Relaxed structures: Sc3ZrGa12

One point defect at a time was put into Sc3ZrGa12: Sc vacancy (site 1 of 2); Ga vacancy (site 2 of 5); Ga vacancy (site 3 of 5). The perfect cell has 32 atoms. Its lattice was held, and the atoms relaxed.

Sc3ZrGa12 (P4/mmm), relaxed in r2SCAN:
{"group": "P4/mmm", "cell": {"a": 4.077, "c": 16.322}, "sites": [["Ga", "1c", 0.5, 0.5, 0], ["Ga", "1d", 0.5, 0.5, 0.5], ["Ga", "2h", 0.5, 0.5, 0.2501], ["Ga", "4i", 0, 0.5, 0.1246], ["Ga", "4i", 0, 0.5, 0.3729], ["Sc", "1a", 0, 0, 0], ["Sc", "2g", 0, 0, 0.2497], ["Zr", "1b", 0, 0, 0.5]]}

Sc3ZrGa12 (P4/mmm), relaxed in PBEsol:
{"group": "P4/mmm", "cell": {"a": 4.049, "c": 16.229}, "sites": [["Ga", "1c", 0.5, 0.5, 0], ["Ga", "1d", 0.5, 0.5, 0.5], ["Ga", "2h", 0.5, 0.5, 0.2498], ["Ga", "4i", 0, 0.5, 0.1246], ["Ga", "4i", 0, 0.5, 0.373], ["Sc", "1a", 0, 0, 0], ["Sc", "2g", 0, 0, 0.2498], ["Zr", "1b", 0, 0, 0.5]]}

Sc3ZrGa12 (P4/mmm), relaxed in r2SCAN+rVV10:
{"group": "P4/mmm", "cell": {"a": 4.06, "c": 16.254}, "sites": [["Ga", "1c", 0.5, 0.5, 0], ["Ga", "1d", 0.5, 0.5, 0.5], ["Ga", "2h", 0.5, 0.5, 0.25], ["Ga", "4i", 0, 0.5, 0.1245], ["Ga", "4i", 0, 0.5, 0.3728], ["Sc", "1a", 0, 0, 0], ["Sc", "2g", 0, 0, 0.2496], ["Zr", "1b", 0, 0, 0.5]]}

A neutral Sc vacancy (site 1 of 2) in Sc3ZrGa12 (P4/mmm), 32-atom cell, relaxed in r2SCAN:
{"group": "I4/mmm", "cell": {"a": 5.766, "c": 32.644}, "sites": [["Ga", "4c", 0, 0.5, 0], ["Ga", "4d", 0, 0.5, 0.25], ["Ga", "8g", 0, 0.5, 0.1238], ["Ga", "16m", 0.242, 0.242, 0.0591], ["Ga", "16m", 0.2499, 0.2499, 0.1858], ["Sc", "2b", 0, 0, 0.5], ["Sc", "4e", 0, 0, 0.1237], ["Sc", "4e", 0, 0, 0.3756], ["Zr", "4e", 0, 0, 0.2498]]}

A neutral Sc vacancy (site 1 of 2) in Sc3ZrGa12 (P4/mmm), 32-atom cell, relaxed in PBEsol:
{"group": "I4/mmm", "cell": {"a": 5.726, "c": 32.458}, "sites": [["Ga", "4c", 0, 0.5, 0], ["Ga", "4d", 0, 0.5, 0.25], ["Ga", "8g", 0, 0.5, 0.1235], ["Ga", "16m", 0.2428, 0.2428, 0.0594], ["Ga", "16m", 0.2498, 0.2498, 0.1859], ["Sc", "2b", 0, 0, 0.5], ["Sc", "4e", 0, 0, 0.1238], ["Sc", "4e", 0, 0, 0.3753], ["Zr", "4e", 0, 0, 0.2499]]}

A neutral Sc vacancy (site 1 of 2) in Sc3ZrGa12 (P4/mmm), 32-atom cell, relaxed in r2SCAN+rVV10:
{"group": "I4/mmm", "cell": {"a": 5.742, "c": 32.507}, "sites": [["Ga", "4c", 0, 0.5, 0], ["Ga", "4d", 0, 0.5, 0.25], ["Ga", "8g", 0, 0.5, 0.1237], ["Ga", "16m", 0.2418, 0.2418, 0.059], ["Ga", "16m", 0.2499, 0.2499, 0.1857], ["Sc", "2b", 0, 0, 0.5], ["Sc", "4e", 0, 0, 0.1237], ["Sc", "4e", 0, 0, 0.3758], ["Zr", "4e", 0, 0, 0.2498]]}

A neutral Ga vacancy (site 2 of 5) in Sc3ZrGa12 (P4/mmm), 32-atom cell, relaxed in r2SCAN:
{"group": "I4/mmm", "cell": {"a": 5.766, "c": 32.644}, "sites": [["Ga", "2a", 0, 0, 0], ["Ga", "4e", 0, 0, 0.1205], ["Ga", "4e", 0, 0, 0.2511], ["Ga", "4e", 0, 0, 0.374], ["Ga", "16m", 0.2416, 0.2416, 0.4388], ["Ga", "16m", 0.2475, 0.2475, 0.1872], ["Sc", "4d", 0, 0.5, 0.25], ["Sc", "8g", 0, 0.5, 0.1246], ["Zr", "4c", 0, 0.5, 0]]}

A neutral Ga vacancy (site 2 of 5) in Sc3ZrGa12 (P4/mmm), 32-atom cell, relaxed in PBEsol:
{"group": "I4/mmm", "cell": {"a": 5.726, "c": 32.458}, "sites": [["Ga", "2a", 0, 0, 0], ["Ga", "4e", 0, 0, 0.1207], ["Ga", "4e", 0, 0, 0.2511], ["Ga", "4e", 0, 0, 0.3741], ["Ga", "16m", 0.2418, 0.2418, 0.439], ["Ga", "16m", 0.2475, 0.2475, 0.1871], ["Sc", "4d", 0, 0.5, 0.25], ["Sc", "8g", 0, 0.5, 0.1245], ["Zr", "4c", 0, 0.5, 0]]}

A neutral Ga vacancy (site 2 of 5) in Sc3ZrGa12 (P4/mmm), 32-atom cell, relaxed in r2SCAN+rVV10:
{"group": "I4/mmm", "cell": {"a": 5.742, "c": 32.507}, "sites": [["Ga", "2a", 0, 0, 0], ["Ga", "4e", 0, 0, 0.1205], ["Ga", "4e", 0, 0, 0.2511], ["Ga", "4e", 0, 0, 0.374], ["Ga", "16m", 0.2416, 0.2416, 0.4388], ["Ga", "16m", 0.2474, 0.2474, 0.1872], ["Sc", "4d", 0, 0.5, 0.25], ["Sc", "8g", 0, 0.5, 0.1247], ["Zr", "4c", 0, 0.5, 0]]}

A neutral Ga vacancy (site 3 of 5) in Sc3ZrGa12 (P4/mmm), 32-atom cell, relaxed in r2SCAN:
{"group": "I4mm", "cell": {"a": 5.766, "c": 32.644}, "sites": [["Ga", "2a", 0, 0, 0.2505], ["Ga", "2a", 0, 0, 0.3743], ["Ga", "2a", 0, 0, 0.5052], ["Ga", "2a", 0, 0, 0.6239], ["Ga", "2a", 0, 0, 0.7457], ["Ga", "2a", 0, 0, 0.8763], ["Ga", "2a", 0, 0, 0.9984], ["Ga", "8c", 0.2407, 0.2407, 0.0634], ["Ga", "8c", 0.2419, 0.2419, 0.1855], ["Ga", "8c", 0.2468, 0.2468, 0.438], ["Ga", "8c", 0.2477, 0.2477, 0.8133], ["Sc", "4b", 0, 0.5, 0.1251], ["Sc", "4b", 0, 0.5, 0.3749], ["Sc", "4b", 0, 0.5, 0.4998], ["Zr", "4b", 0, 0.5, 0.2504]]}

A neutral Ga vacancy (site 3 of 5) in Sc3ZrGa12 (P4/mmm), 32-atom cell, relaxed in PBEsol:
{"group": "I4mm", "cell": {"a": 5.726, "c": 32.458}, "sites": [["Ga", "2a", 0, 0, 0.2505], ["Ga", "2a", 0, 0, 0.3744], ["Ga", "2a", 0, 0, 0.5049], ["Ga", "2a", 0, 0, 0.6239], ["Ga", "2a", 0, 0, 0.7458], ["Ga", "2a", 0, 0, 0.8765], ["Ga", "2a", 0, 0, 0.9986], ["Ga", "8c", 0.2411, 0.2411, 0.0636], ["Ga", "8c", 0.2422, 0.2422, 0.1853], ["Ga", "8c", 0.247, 0.247, 0.4381], ["Ga", "8c", 0.2478, 0.2478, 0.8132], ["Sc", "4b", 0, 0.5, 0.1251], ["Sc", "4b", 0, 0.5, 0.3748], ["Sc", "4b", 0, 0.5, 0.4999], ["Zr", "4b", 0, 0.5, 0.2502]]}

A neutral Ga vacancy (site 3 of 5) in Sc3ZrGa12 (P4/mmm), 32-atom cell, relaxed in r2SCAN+rVV10:
{"group": "I4mm", "cell": {"a": 5.742, "c": 32.507}, "sites": [["Ga", "2a", 0, 0, 0.2506], ["Ga", "2a", 0, 0, 0.3743], ["Ga", "2a", 0, 0, 0.5051], ["Ga", "2a", 0, 0, 0.6239], ["Ga", "2a", 0, 0, 0.7457], ["Ga", "2a", 0, 0, 0.8763], ["Ga", "2a", 0, 0, 0.9984], ["Ga", "8c", 0.2407, 0.2407, 0.0634], ["Ga", "8c", 0.2417, 0.2417, 0.1854], ["Ga", "8c", 0.2469, 0.2469, 0.438], ["Ga", "8c", 0.2477, 0.2477, 0.8133], ["Sc", "4b", 0, 0.5, 0.125], ["Sc", "4b", 0, 0.5, 0.3749], ["Sc", "4b", 0, 0.5, 0.4998], ["Zr", "4b", 0, 0.5, 0.2503]]}
